Relaxed structures from a DFT study of an adlayer of CH on Si/Ti-terminated C54-TiSi2(131) (axes a < b < c)

They can include metastable forms and reference structures, such as a clean host or a free molecule. Learned potentials proposed many of the starting structures, and made any amorphous part.

A slab (CHSi48Ti24), relaxed in rev-vdW-DF2 with the first 36 atoms held:
74
Lattice="11.2998 0 0 -0.3276 9.7828 0 0 0 22.5" pbc="T T F"
Ti 2.534 0.134 6.02
Si -0.004 1.211 6
Si 8.731 2.317 6.04
Ti 6.192 3.394 6.02
Si 3.653 4.472 6
Si 1.088 5.578 6.04
Ti 9.849 6.655 6.02
Si 7.311 7.733 6
Si 4.746 8.839 6.04
Si 6.667 0.95 6.576
Si 4.103 2.057 6.615
Ti 1.564 3.134 6.596
Si 10.325 4.211 6.576
Si 7.76 5.317 6.615
Ti 5.221 6.395 6.596
Si 2.682 7.472 6.576
Si 0.117 8.578 6.615
Ti 8.879 9.656 6.596
Si 4.083 0.167 8.302
Si 1.518 1.274 8.342
Ti 10.279 2.351 8.322
Si 7.74 3.428 8.302
Si 5.175 4.535 8.342
Ti 2.636 5.612 8.322
Si 0.098 6.689 8.302
Si 8.832 7.796 8.342
Ti 6.294 8.873 8.322
Si 8.189 1.013 8.918
Ti 5.651 2.09 8.898
Si 3.112 3.168 8.878
Si 0.547 4.274 8.918
Ti 9.308 5.351 8.898
Si 6.769 6.428 8.878
Si 4.204 7.535 8.918
Ti 1.666 8.612 8.898
Si 10.427 9.69 8.878
Si 0.512 2.383 10.644
Si 4.182 5.661 10.615
Si 7.817 8.903 10.591
Si 5.577 0.263 10.673
Ti 3.036 1.33 10.684
Si 9.264 3.515 10.686
Ti 6.721 4.586 10.681
Si 1.612 6.787 10.684
Ti 10.357 7.833 10.668
Ti 9.716 1.037 11.225
Si 7.223 2.136 11.169
Ti 2.095 4.324 11.19
Si 10.885 5.386 11.185
Ti 5.734 7.58 11.241
Si 3.232 8.677 11.18
Si 4.627 3.269 11.258
Si 8.259 6.522 11.314
Si 0.616 9.767 11.252
Ti 7.116 0.257 12.87
Si 4.677 1.301 12.939
Si 2.211 2.541 12.904
Ti 10.864 3.473 12.917
Si 5.664 5.715 12.95
Ti 3.159 6.817 12.882
Si 0.686 7.818 12.942
Si 9.238 8.87 12.928
Si 8.371 4.526 12.952
Ti 2.506 0.056 13.436
Ti 6.207 3.266 13.427
Si 3.643 4.403 13.547
Si 1.113 5.395 13.477
Ti 9.892 6.481 13.466
Si 4.703 8.699 13.525
Si 8.647 2.157 13.574
Si 7.241 7.574 13.564
Si 10.75 0.98 13.65
C 1.065 1.737 14.133
H 1.201 2.023 15.187

A slab (CHSi48Ti24), relaxed in rev-vdW-DF2 with the first 36 atoms held:
74
Lattice="11.2998 0 0 -0.3276 9.7828 0 0 0 22.5" pbc="T T F"
Ti 2.534 0.134 6.02
Si -0.004 1.211 6
Si 8.731 2.317 6.04
Ti 6.192 3.394 6.02
Si 3.653 4.472 6
Si 1.088 5.578 6.04
Ti 9.849 6.655 6.02
Si 7.311 7.733 6
Si 4.746 8.839 6.04
Si 6.667 0.95 6.576
Si 4.103 2.057 6.615
Ti 1.564 3.134 6.596
Si 10.325 4.211 6.576
Si 7.76 5.317 6.615
Ti 5.221 6.395 6.596
Si 2.682 7.472 6.576
Si 0.117 8.578 6.615
Ti 8.879 9.656 6.596
Si 4.083 0.167 8.302
Si 1.518 1.274 8.342
Ti 10.279 2.351 8.322
Si 7.74 3.428 8.302
Si 5.175 4.535 8.342
Ti 2.636 5.612 8.322
Si 0.098 6.689 8.302
Si 8.832 7.796 8.342
Ti 6.294 8.873 8.322
Si 8.189 1.013 8.918
Ti 5.651 2.09 8.898
Si 3.112 3.168 8.878
Si 0.547 4.274 8.918
Ti 9.308 5.351 8.898
Si 6.769 6.428 8.878
Si 4.204 7.535 8.918
Ti 1.666 8.612 8.898
Si 10.427 9.69 8.878
Si 0.513 2.395 10.621
Si 4.175 5.642 10.613
Si 7.821 8.908 10.627
Si 5.596 0.254 10.678
Ti 3.041 1.327 10.676
Si 9.26 3.509 10.663
Ti 6.696 4.582 10.659
Si 1.618 6.778 10.666
Ti 10.358 7.852 10.675
Ti 9.72 1.029 11.221
Si 7.222 2.142 11.186
Ti 2.079 4.314 11.245
Si 10.885 5.405 11.2
Ti 5.738 7.56 11.219
Si 3.238 8.676 11.18
Si 0.941 0.009 11.283
Si 4.605 3.26 11.283
Si 8.253 6.524 11.269
Si 8.277 4.535 12.808
Ti 7.133 0.266 12.881
Si 4.676 1.275 12.902
Si 2.009 2.436 12.939
Ti 3.178 6.805 12.866
Si 0.681 7.816 12.877
Ti 10.788 3.585 13.004
Si 5.658 5.728 12.994
Si 9.293 8.968 12.987
Si 11.251 1.034 13.492
Si 8.726 2.104 13.523
Ti 6.205 3.249 13.454
Si 3.68 4.301 13.481
Ti 9.888 6.416 13.499
Si 7.282 7.572 13.524
Si 4.759 8.63 13.53
Ti 2.216 9.781 13.46
Si 1.249 5.46 13.627
C 11.046 4.99 14.544
H 10.977 4.806 15.626

A slab (CHSi48Ti24), relaxed in rev-vdW-DF2 with the first 36 atoms held:
74
Lattice="11.2998 0 0 -0.3276 9.7828 0 0 0 22.5" pbc="T T F"
Ti 2.534 0.134 6.02
Si -0.004 1.211 6
Si 8.731 2.317 6.04
Ti 6.192 3.394 6.02
Si 3.653 4.472 6
Si 1.088 5.578 6.04
Ti 9.849 6.655 6.02
Si 7.311 7.733 6
Si 4.746 8.839 6.04
Si 6.667 0.95 6.576
Si 4.103 2.057 6.615
Ti 1.564 3.134 6.596
Si 10.325 4.211 6.576
Si 7.76 5.317 6.615
Ti 5.221 6.395 6.596
Si 2.682 7.472 6.576
Si 0.117 8.578 6.615
Ti 8.879 9.656 6.596
Si 4.083 0.167 8.302
Si 1.518 1.274 8.342
Ti 10.279 2.351 8.322
Si 7.74 3.428 8.302
Si 5.175 4.535 8.342
Ti 2.636 5.612 8.322
Si 0.098 6.689 8.302
Si 8.832 7.796 8.342
Ti 6.294 8.873 8.322
Si 8.189 1.013 8.918
Ti 5.651 2.09 8.898
Si 3.112 3.168 8.878
Si 0.547 4.274 8.918
Ti 9.308 5.351 8.898
Si 6.769 6.428 8.878
Si 4.204 7.535 8.918
Ti 1.666 8.612 8.898
Si 10.427 9.69 8.878
Si 0.515 2.393 10.624
Si 4.172 5.66 10.619
Si 5.584 0.256 10.681
Ti 3.044 1.326 10.69
Si 9.261 3.52 10.676
Ti 6.703 4.58 10.667
Si 1.605 6.774 10.669
Ti 10.356 7.839 10.665
Si 7.82 8.907 10.651
Ti 9.736 1.044 11.213
Si 7.238 2.141 11.186
Ti 2.086 4.307 11.209
Si 10.882 5.404 11.184
Si 8.278 6.503 11.22
Si 3.213 8.66 11.165
Si 0.935 0.003 11.279
Si 4.601 3.273 11.268
Ti 5.728 7.581 11.286
Ti 7.11 0.277 12.937
Si 4.664 1.288 12.875
Ti 10.783 3.542 12.89
Si 8.32 4.55 12.902
Si 5.642 5.696 12.934
Ti 3.141 6.796 12.881
Si 0.683 7.807 12.897
Si 9.322 8.961 12.923
Si 1.976 2.479 12.973
Ti 2.529 0.005 13.429
Ti 6.206 3.261 13.444
Ti 9.855 6.522 13.436
Si -0.03 1.058 13.482
Si 8.724 2.12 13.509
Si 3.609 4.314 13.486
Si 1.094 5.379 13.525
Si 7.326 7.459 13.627
Si 4.67 8.655 13.684
C 6.328 8.728 14.562
H 6.51 9.05 15.595

A slab (CHSi48Ti24), relaxed in rev-vdW-DF2 with the first 36 atoms held:
74
Lattice="11.2998 0 0 -0.3276 9.7828 0 0 0 22.5" pbc="T T F"
Ti 2.534 0.134 6.02
Si -0.004 1.211 6
Si 8.731 2.317 6.04
Ti 6.192 3.394 6.02
Si 3.653 4.472 6
Si 1.088 5.578 6.04
Ti 9.849 6.655 6.02
Si 7.311 7.733 6
Si 4.746 8.839 6.04
Si 6.667 0.95 6.576
Si 4.103 2.057 6.615
Ti 1.564 3.134 6.596
Si 10.325 4.211 6.576
Si 7.76 5.317 6.615
Ti 5.221 6.395 6.596
Si 2.682 7.472 6.576
Si 0.117 8.578 6.615
Ti 8.879 9.656 6.596
Si 4.083 0.167 8.302
Si 1.518 1.274 8.342
Ti 10.279 2.351 8.322
Si 7.74 3.428 8.302
Si 5.175 4.535 8.342
Ti 2.636 5.612 8.322
Si 0.098 6.689 8.302
Si 8.832 7.796 8.342
Ti 6.294 8.873 8.322
Si 8.189 1.013 8.918
Ti 5.651 2.09 8.898
Si 3.112 3.168 8.878
Si 0.547 4.274 8.918
Ti 9.308 5.351 8.898
Si 6.769 6.428 8.878
Si 4.204 7.535 8.918
Ti 1.666 8.612 8.898
Si 10.427 9.69 8.878
Si 5.633 0.226 10.616
Si 0.507 2.386 10.591
Si 4.177 5.655 10.613
Si 7.838 8.9 10.626
Ti 3.042 1.316 10.678
Si 9.254 3.53 10.701
Ti 6.715 4.593 10.671
Si 1.613 6.787 10.687
Ti 10.359 7.84 10.675
Ti 9.729 1.05 11.248
Si 7.235 2.145 11.17
Si 4.626 3.253 11.228
Ti 2.084 4.305 11.204
Si 10.885 5.407 11.194
Si 3.236 8.665 11.198
Si 8.263 6.518 11.3
Ti 5.728 7.573 11.269
Si 0.613 9.77 11.281
Ti 7.139 0.284 12.881
Si 4.677 1.289 12.92
Si 1.994 2.459 12.929
Ti 10.813 3.528 12.892
Ti 3.153 6.805 12.914
Si 0.697 7.808 12.945
Si 8.336 4.538 12.97
Si 5.707 5.714 13.006
Si 9.305 8.969 12.96
Ti 2.54 0.036 13.42
Ti 6.161 3.238 13.393
Si 3.646 4.324 13.399
Si -0.012 1.046 13.505
Si 8.689 2.166 13.534
Si 1.075 5.391 13.522
Ti 9.867 6.521 13.47
Si 7.29 7.605 13.537
Si 4.724 8.691 13.596
C 3.703 2.519 14.152
H 3.647 2.373 15.242

A slab (CHSi48Ti24), relaxed in rev-vdW-DF2 with the first 36 atoms held:
74
Lattice="11.2998 0 0 -0.3276 9.7828 0 0 0 22.5" pbc="T T F"
Ti 2.534 0.134 6.02
Si -0.004 1.211 6
Si 8.731 2.317 6.04
Ti 6.192 3.394 6.02
Si 3.653 4.472 6
Si 1.088 5.578 6.04
Ti 9.849 6.655 6.02
Si 7.311 7.733 6
Si 4.746 8.839 6.04
Si 6.667 0.95 6.576
Si 4.103 2.057 6.615
Ti 1.564 3.134 6.596
Si 10.325 4.211 6.576
Si 7.76 5.317 6.615
Ti 5.221 6.395 6.596
Si 2.682 7.472 6.576
Si 0.117 8.578 6.615
Ti 8.879 9.656 6.596
Si 4.083 0.167 8.302
Si 1.518 1.274 8.342
Ti 10.279 2.351 8.322
Si 7.74 3.428 8.302
Si 5.175 4.535 8.342
Ti 2.636 5.612 8.322
Si 0.098 6.689 8.302
Si 8.832 7.796 8.342
Ti 6.294 8.873 8.322
Si 8.189 1.013 8.918
Ti 5.651 2.09 8.898
Si 3.112 3.168 8.878
Si 0.547 4.274 8.918
Ti 9.308 5.351 8.898
Si 6.769 6.428 8.878
Si 4.204 7.535 8.918
Ti 1.666 8.612 8.898
Si 10.427 9.69 8.878
Si 0.528 2.389 10.613
Si 4.177 5.64 10.615
Si 1.637 6.757 10.628
Si 7.826 8.912 10.594
Si 5.598 0.264 10.698
Ti 3.066 1.326 10.668
Si 9.259 3.525 10.686
Ti 6.7 4.585 10.672
Ti 10.364 7.838 10.675
Ti 9.736 1.047 11.226
Si 7.225 2.151 11.189
Si 10.883 5.407 11.212
Ti 5.745 7.565 11.211
Si 3.254 8.65 11.158
Si 0.652 9.765 11.228
Si 4.603 3.263 11.296
Ti 2.072 4.318 11.262
Si 8.259 6.514 11.268
Si 9.2 8.938 12.83
Ti 7.142 0.278 12.894
Ti 10.801 3.525 12.911
Si 8.33 4.546 12.928
Si 5.614 5.713 12.938
Ti 3.143 6.803 12.875
Si 4.696 1.294 12.951
Si 1.993 2.443 12.971
Si 0.649 7.837 12.993
Ti 9.819 6.532 13.448
Ti 2.204 9.748 13.405
Si 11.252 1.032 13.501
Si 8.7 2.146 13.52
Ti 6.202 3.27 13.464
Si 3.615 4.317 13.518
Si 7.238 7.548 13.516
Si 4.737 8.652 13.51
Si 1.055 5.433 13.596
C 0.329 9.238 14.329
H 0.097 8.983 15.373

A slab (C4H4Si48Ti24), relaxed in rev-vdW-DF2 with the first 36 atoms held:
80
Lattice="11.2998 0 0 -0.3276 9.7828 0 0 0 22.5" pbc="T T F"
Ti 2.534 0.134 6.02
Si -0.004 1.211 6
Si 8.731 2.317 6.04
Ti 6.192 3.394 6.02
Si 3.653 4.472 6
Si 1.088 5.578 6.04
Ti 9.849 6.655 6.02
Si 7.311 7.733 6
Si 4.746 8.839 6.04
Si 6.667 0.95 6.576
Si 4.103 2.057 6.615
Ti 1.564 3.134 6.596
Si 10.325 4.211 6.576
Si 7.76 5.317 6.615
Ti 5.221 6.395 6.596
Si 2.682 7.472 6.576
Si 0.117 8.578 6.615
Ti 8.879 9.656 6.596
Si 4.083 0.167 8.302
Si 1.518 1.274 8.342
Ti 10.279 2.351 8.322
Si 7.74 3.428 8.302
Si 5.175 4.535 8.342
Ti 2.636 5.612 8.322
Si 0.098 6.689 8.302
Si 8.832 7.796 8.342
Ti 6.294 8.873 8.322
Si 8.189 1.013 8.918
Ti 5.651 2.09 8.898
Si 3.112 3.168 8.878
Si 0.547 4.274 8.918
Ti 9.308 5.351 8.898
Si 6.769 6.428 8.878
Si 4.204 7.535 8.918
Ti 1.666 8.612 8.898
Si 10.427 9.69 8.878
Si 5.601 0.235 10.61
Ti 6.732 4.587 10.645
Si 4.18 5.663 10.599
Si 1.609 6.766 10.648
Ti 10.346 7.838 10.645
Si 7.815 8.89 10.587
Ti 3.031 1.331 10.684
Si 0.497 2.392 10.654
Si 9.263 3.505 10.672
Si 7.222 2.139 11.149
Ti 9.697 1.021 11.241
Si 4.638 3.265 11.198
Si 10.881 5.396 11.215
Si 3.216 8.675 11.194
Si 0.606 9.763 11.208
Ti 2.085 4.302 11.261
Si 8.25 6.526 11.302
Ti 5.714 7.594 11.309
Ti 7.147 0.259 12.833
Si 8.307 4.503 12.846
Si 0.584 7.817 12.807
Si 4.636 1.292 12.869
Si 2.284 2.483 13
Ti 10.866 3.541 13.008
Si 5.805 5.702 12.988
Ti 3.195 6.866 12.967
Si 9.311 8.876 12.992
Ti 6.142 3.211 13.404
Si 3.771 4.442 13.428
Ti 9.889 6.373 13.531
Ti 2.169 9.688 13.531
Si 8.62 2.155 13.607
Si 1.22 5.499 13.605
Si 7.332 7.578 13.607
Si 10.745 1.026 13.684
Si 4.88 8.768 13.684
C 1.125 1.618 14.185
C 4.035 2.705 14.167
C 3.345 8.278 14.543
C 11.071 4.959 14.566
H 1.246 1.894 15.246
H 3.896 2.473 15.234
H 11.032 4.777 15.65
H 3.223 8.108 15.623

A slab (C4H4Si48Ti24), relaxed in rev-vdW-DF2 with the first 36 atoms held:
80
Lattice="11.2998 0 0 -0.3276 9.7828 0 0 0 22.5" pbc="T T F"
Ti 2.534 0.134 6.02
Si -0.004 1.211 6
Si 8.731 2.317 6.04
Ti 6.192 3.394 6.02
Si 3.653 4.472 6
Si 1.088 5.578 6.04
Ti 9.849 6.655 6.02
Si 7.311 7.733 6
Si 4.746 8.839 6.04
Si 6.667 0.95 6.576
Si 4.103 2.057 6.615
Ti 1.564 3.134 6.596
Si 10.325 4.211 6.576
Si 7.76 5.317 6.615
Ti 5.221 6.395 6.596
Si 2.682 7.472 6.576
Si 0.117 8.578 6.615
Ti 8.879 9.656 6.596
Si 4.083 0.167 8.302
Si 1.518 1.274 8.342
Ti 10.279 2.351 8.322
Si 7.74 3.428 8.302
Si 5.175 4.535 8.342
Ti 2.636 5.612 8.322
Si 0.098 6.689 8.302
Si 8.832 7.796 8.342
Ti 6.294 8.873 8.322
Si 8.189 1.013 8.918
Ti 5.651 2.09 8.898
Si 3.112 3.168 8.878
Si 0.547 4.274 8.918
Ti 9.308 5.351 8.898
Si 6.769 6.428 8.878
Si 4.204 7.535 8.918
Ti 1.666 8.612 8.898
Si 10.427 9.69 8.878
Si 5.607 0.232 10.623
Si 0.519 2.405 10.632
Ti 6.735 4.569 10.629
Si 4.18 5.652 10.585
Si 7.813 8.893 10.637
Ti 3.046 1.325 10.695
Si 9.272 3.518 10.682
Si 1.588 6.788 10.664
Ti 10.348 7.839 10.653
Ti 9.717 1.049 11.21
Si 7.236 2.107 11.154
Si 4.646 3.253 11.209
Si 10.877 5.411 11.23
Si 8.265 6.498 11.21
Si 3.214 8.667 11.174
Si 0.619 9.773 11.214
Ti 2.088 4.34 11.27
Ti 5.7 7.587 11.29
Ti 7.16 0.215 12.885
Si 4.687 1.265 12.903
Si 2.283 2.515 12.944
Si 8.275 4.546 12.867
Si 5.753 5.621 12.922
Ti 3.155 6.792 12.867
Si 0.635 7.853 12.915
Si 9.436 8.915 12.882
Ti 10.883 3.538 12.995
Ti 2.458 0.039 13.425
Ti 6.155 3.179 13.398
Si 3.74 4.42 13.478
Si 8.633 2.178 13.57
Si 1.182 5.536 13.612
Ti 9.838 6.434 13.569
Si 10.738 1.071 13.698
Si 4.565 8.746 13.708
Si 6.62 7.569 13.806
C 1.096 1.725 14.145
C 4.056 2.671 14.176
C 8.338 8.145 14.177
C 11.007 4.995 14.54
H 1.252 1.996 15.202
H 3.895 2.431 15.239
H 8.518 8.514 15.199
H 10.94 4.787 15.618

A slab (C4H4Si48Ti24), relaxed in rev-vdW-DF2 with the first 36 atoms held:
80
Lattice="11.2998 0 0 -0.3276 9.7828 0 0 0 22.5" pbc="T T F"
Ti 2.534 0.134 6.02
Si -0.004 1.211 6
Si 8.731 2.317 6.04
Ti 6.192 3.394 6.02
Si 3.653 4.472 6
Si 1.088 5.578 6.04
Ti 9.849 6.655 6.02
Si 7.311 7.733 6
Si 4.746 8.839 6.04
Si 6.667 0.95 6.576
Si 4.103 2.057 6.615
Ti 1.564 3.134 6.596
Si 10.325 4.211 6.576
Si 7.76 5.317 6.615
Ti 5.221 6.395 6.596
Si 2.682 7.472 6.576
Si 0.117 8.578 6.615
Ti 8.879 9.656 6.596
Si 4.083 0.167 8.302
Si 1.518 1.274 8.342
Ti 10.279 2.351 8.322
Si 7.74 3.428 8.302
Si 5.175 4.535 8.342
Ti 2.636 5.612 8.322
Si 0.098 6.689 8.302
Si 8.832 7.796 8.342
Ti 6.294 8.873 8.322
Si 8.189 1.013 8.918
Ti 5.651 2.09 8.898
Si 3.112 3.168 8.878
Si 0.547 4.274 8.918
Ti 9.308 5.351 8.898
Si 6.769 6.428 8.878
Si 4.204 7.535 8.918
Ti 1.666 8.612 8.898
Si 10.427 9.69 8.878
Si 0.515 2.407 10.626
Ti 6.714 4.565 10.633
Si 4.165 5.651 10.593
Si 7.821 8.899 10.635
Si 5.585 0.259 10.676
Ti 3.045 1.33 10.692
Si 9.261 3.509 10.665
Si 1.583 6.791 10.66
Ti 10.357 7.833 10.673
Si 0.946 0.007 11.216
Ti 9.722 1.047 11.222
Si 7.225 2.112 11.178
Si 4.641 3.245 11.209
Si 10.856 5.388 11.204
Si 8.261 6.498 11.208
Ti 5.724 7.584 11.227
Si 3.231 8.669 11.16
Ti 2.076 4.367 11.292
Si 5.646 5.601 12.84
Ti 7.163 0.201 12.896
Si 4.687 1.296 12.948
Si 2.208 2.525 12.892
Si 8.261 4.553 12.851
Ti 3.14 6.781 12.901
Si 0.667 7.826 12.862
Si 9.451 8.917 12.9
Ti 10.839 3.503 12.974
Ti 2.484 0.061 13.418
Ti 6.205 3.227 13.428
Ti 9.847 6.436 13.546
Si 8.63 2.172 13.572
Si 4.588 8.736 13.587
Si 10.738 1.066 13.725
Si 3.754 4.261 13.712
Si 1.146 5.426 13.709
Si 6.627 7.521 13.721
C 1.109 1.725 14.162
C 8.33 8.104 14.152
C 10.864 4.945 14.524
C 2.757 5.539 14.625
H 1.261 2.048 15.204
H 8.486 8.441 15.189
H 10.811 4.693 15.595
H 2.902 5.853 15.664

A slab (C4H4Si48Ti24), relaxed in rev-vdW-DF2 with the first 36 atoms held:
80
Lattice="11.2998 0 0 -0.3276 9.7828 0 0 0 22.5" pbc="T T F"
Ti 2.534 0.134 6.02
Si -0.004 1.211 6
Si 8.731 2.317 6.04
Ti 6.192 3.394 6.02
Si 3.653 4.472 6
Si 1.088 5.578 6.04
Ti 9.849 6.655 6.02
Si 7.311 7.733 6
Si 4.746 8.839 6.04
Si 6.667 0.95 6.576
Si 4.103 2.057 6.615
Ti 1.564 3.134 6.596
Si 10.325 4.211 6.576
Si 7.76 5.317 6.615
Ti 5.221 6.395 6.596
Si 2.682 7.472 6.576
Si 0.117 8.578 6.615
Ti 8.879 9.656 6.596
Si 4.083 0.167 8.302
Si 1.518 1.274 8.342
Ti 10.279 2.351 8.322
Si 7.74 3.428 8.302
Si 5.175 4.535 8.342
Ti 2.636 5.612 8.322
Si 0.098 6.689 8.302
Si 8.832 7.796 8.342
Ti 6.294 8.873 8.322
Si 8.189 1.013 8.918
Ti 5.651 2.09 8.898
Si 3.112 3.168 8.878
Si 0.547 4.274 8.918
Ti 9.308 5.351 8.898
Si 6.769 6.428 8.878
Si 4.204 7.535 8.918
Ti 1.666 8.612 8.898
Si 10.427 9.69 8.878
Si 7.785 8.898 10.539
Si 5.608 0.245 10.626
Si 0.509 2.394 10.631
Ti 6.733 4.587 10.642
Si 4.187 5.665 10.611
Si 1.637 6.748 10.612
Ti 10.351 7.811 10.646
Ti 3.042 1.337 10.694
Si 9.266 3.5 10.693
Si 7.24 2.152 11.179
Si 4.648 3.266 11.211
Si 10.888 5.376 11.246
Si 8.253 6.51 11.245
Si 3.234 8.674 11.151
Si 0.62 9.76 11.228
Ti 9.703 0.992 11.274
Ti 2.095 4.326 11.275
Ti 5.716 7.599 11.28
Si 9.029 8.731 12.839
Ti 7.124 0.272 12.853
Si 4.692 1.304 12.914
Si 8.281 4.567 12.89
Ti 3.158 6.845 12.892
Si 0.676 7.812 12.9
Si 2.319 2.532 12.989
Si 5.796 5.735 12.976
Ti 10.899 3.451 13.061
Ti 2.509 0.029 13.397
Si 11.109 0.635 13.368
Ti 6.156 3.245 13.402
Si 3.783 4.471 13.478
Ti 9.946 6.446 13.537
Si 8.643 2.179 13.558
Si 1.207 5.477 13.6
Si 4.675 8.742 13.604
Si 7.074 7.644 13.747
C 1.102 1.689 14.122
C 10.598 8.614 14.111
C 4.05 2.714 14.192
C 11.039 4.925 14.539
H 1.175 1.867 15.205
H 10.607 8.562 15.214
H 3.888 2.473 15.254
H 10.931 4.76 15.622

A slab (C6H6Si48Ti24), relaxed in rev-vdW-DF2 with the first 36 atoms held:
84
Lattice="11.2998 0 0 -0.3276 9.7828 0 0 0 22.5" pbc="T T F"
Ti 2.534 0.134 6.02
Si -0.004 1.211 6
Si 8.731 2.317 6.04
Ti 6.192 3.394 6.02
Si 3.653 4.472 6
Si 1.088 5.578 6.04
Ti 9.849 6.655 6.02
Si 7.311 7.733 6
Si 4.746 8.839 6.04
Si 6.667 0.95 6.576
Si 4.103 2.057 6.615
Ti 1.564 3.134 6.596
Si 10.325 4.211 6.576
Si 7.76 5.317 6.615
Ti 5.221 6.395 6.596
Si 2.682 7.472 6.576
Si 0.117 8.578 6.615
Ti 8.879 9.656 6.596
Si 4.083 0.167 8.302
Si 1.518 1.274 8.342
Ti 10.279 2.351 8.322
Si 7.74 3.428 8.302
Si 5.175 4.535 8.342
Ti 2.636 5.612 8.322
Si 0.098 6.689 8.302
Si 8.832 7.796 8.342
Ti 6.294 8.873 8.322
Si 8.189 1.013 8.918
Ti 5.651 2.09 8.898
Si 3.112 3.168 8.878
Si 0.547 4.274 8.918
Ti 9.308 5.351 8.898
Si 6.769 6.428 8.878
Si 4.204 7.535 8.918
Ti 1.666 8.612 8.898
Si 10.427 9.69 8.878
Si 5.632 0.221 10.598
Si 0.525 2.413 10.612
Ti 6.72 4.568 10.626
Si 4.164 5.657 10.602
Si 7.812 8.886 10.617
Ti 3.039 1.334 10.696
Si 9.264 3.507 10.658
Si 1.567 6.794 10.668
Ti 10.346 7.835 10.681
Si 4.656 3.229 11.149
Si 3.225 8.679 11.146
Si 0.927 0.014 11.25
Ti 9.712 1.045 11.221
Si 7.233 2.12 11.197
Si 10.85 5.396 11.221
Si 8.258 6.497 11.212
Ti 2.082 4.361 11.341
Ti 5.703 7.572 11.276
Si 4.676 1.246 12.821
Si 8.254 4.55 12.828
Si 5.75 5.59 12.908
Ti 3.127 6.837 12.883
Si 0.643 7.823 12.883
Si 9.393 8.896 12.899
Ti 7.161 0.242 12.951
Si 2.349 2.515 12.972
Ti 10.874 3.498 12.974
Ti 2.483 0.017 13.412
Si 10.94 0.975 13.533
Ti 6.186 3.103 13.499
Si 8.803 2.213 13.631
Si 3.747 4.405 13.648
Ti 9.839 6.429 13.565
Si 1.152 5.429 13.745
Si 4.582 8.748 13.69
Si 6.615 7.551 13.802
C 4.085 2.584 14.148
C 1.171 1.723 14.161
C 8.346 8.078 14.204
C 7.3 1.641 14.512
C 10.859 4.93 14.537
C 2.756 5.567 14.656
H 1.258 1.964 15.23
H 3.95 2.33 15.212
H 8.523 8.439 15.229
H 7.244 1.46 15.595
H 10.778 4.721 15.615
H 2.93 5.902 15.684

A slab (C6H6Si48Ti24), relaxed in rev-vdW-DF2 with the first 36 atoms held:
84
Lattice="11.2998 0 0 -0.3276 9.7828 0 0 0 22.5" pbc="T T F"
Ti 2.534 0.134 6.02
Si -0.004 1.211 6
Si 8.731 2.317 6.04
Ti 6.192 3.394 6.02
Si 3.653 4.472 6
Si 1.088 5.578 6.04
Ti 9.849 6.655 6.02
Si 7.311 7.733 6
Si 4.746 8.839 6.04
Si 6.667 0.95 6.576
Si 4.103 2.057 6.615
Ti 1.564 3.134 6.596
Si 10.325 4.211 6.576
Si 7.76 5.317 6.615
Ti 5.221 6.395 6.596
Si 2.682 7.472 6.576
Si 0.117 8.578 6.615
Ti 8.879 9.656 6.596
Si 4.083 0.167 8.302
Si 1.518 1.274 8.342
Ti 10.279 2.351 8.322
Si 7.74 3.428 8.302
Si 5.175 4.535 8.342
Ti 2.636 5.612 8.322
Si 0.098 6.689 8.302
Si 8.832 7.796 8.342
Ti 6.294 8.873 8.322
Si 8.189 1.013 8.918
Ti 5.651 2.09 8.898
Si 3.112 3.168 8.878
Si 0.547 4.274 8.918
Ti 9.308 5.351 8.898
Si 6.769 6.428 8.878
Si 4.204 7.535 8.918
Ti 1.666 8.612 8.898
Si 10.427 9.69 8.878
Si 0.476 2.383 10.534
Si 5.579 0.228 10.616
Si 4.196 5.648 10.62
Si 1.636 6.742 10.627
Si 7.824 8.921 10.578
Ti 3.043 1.29 10.65
Si 9.235 3.51 10.668
Ti 6.699 4.584 10.666
Ti 10.377 7.823 10.655
Si 7.177 2.125 11.14
Si 10.894 5.387 11.248
Si 8.291 6.5 11.177
Si 3.2 8.617 11.193
Si 0.638 9.735 11.186
Ti 9.699 1.064 11.316
Si 4.603 3.249 11.256
Ti 2.072 4.309 11.297
Ti 5.742 7.622 11.276
Si 1.753 2.262 12.81
Si 8.271 4.558 12.825
Si 9.165 8.825 12.756
Ti 7.115 0.242 12.903
Si 4.691 1.281 12.915
Si 5.929 5.809 12.915
Ti 3.237 6.692 12.922
Si 0.65 7.832 12.934
Ti 10.752 3.533 13.028
Ti 6.14 3.318 13.429
Si 3.493 3.93 13.382
Ti 2.525 0.03 13.467
Ti 9.87 6.407 13.525
Si 11.051 0.863 13.676
Si 8.578 2.197 13.651
Si 1.16 5.52 13.659
Si 4.674 8.693 13.655
Si 7.393 7.528 13.834
C 3.361 2.13 14.118
C 4.76 5.025 14.12
C 0.421 9.155 14.353
C 10.99 5.004 14.589
C 6.272 8.78 14.624
C 10.125 2.101 14.674
H 3.369 2.06 15.219
H 4.821 5.275 15.189
H 0.186 8.809 15.37
H 6.384 9.172 15.642
H 10.254 2.372 15.728
H 10.915 4.798 15.665
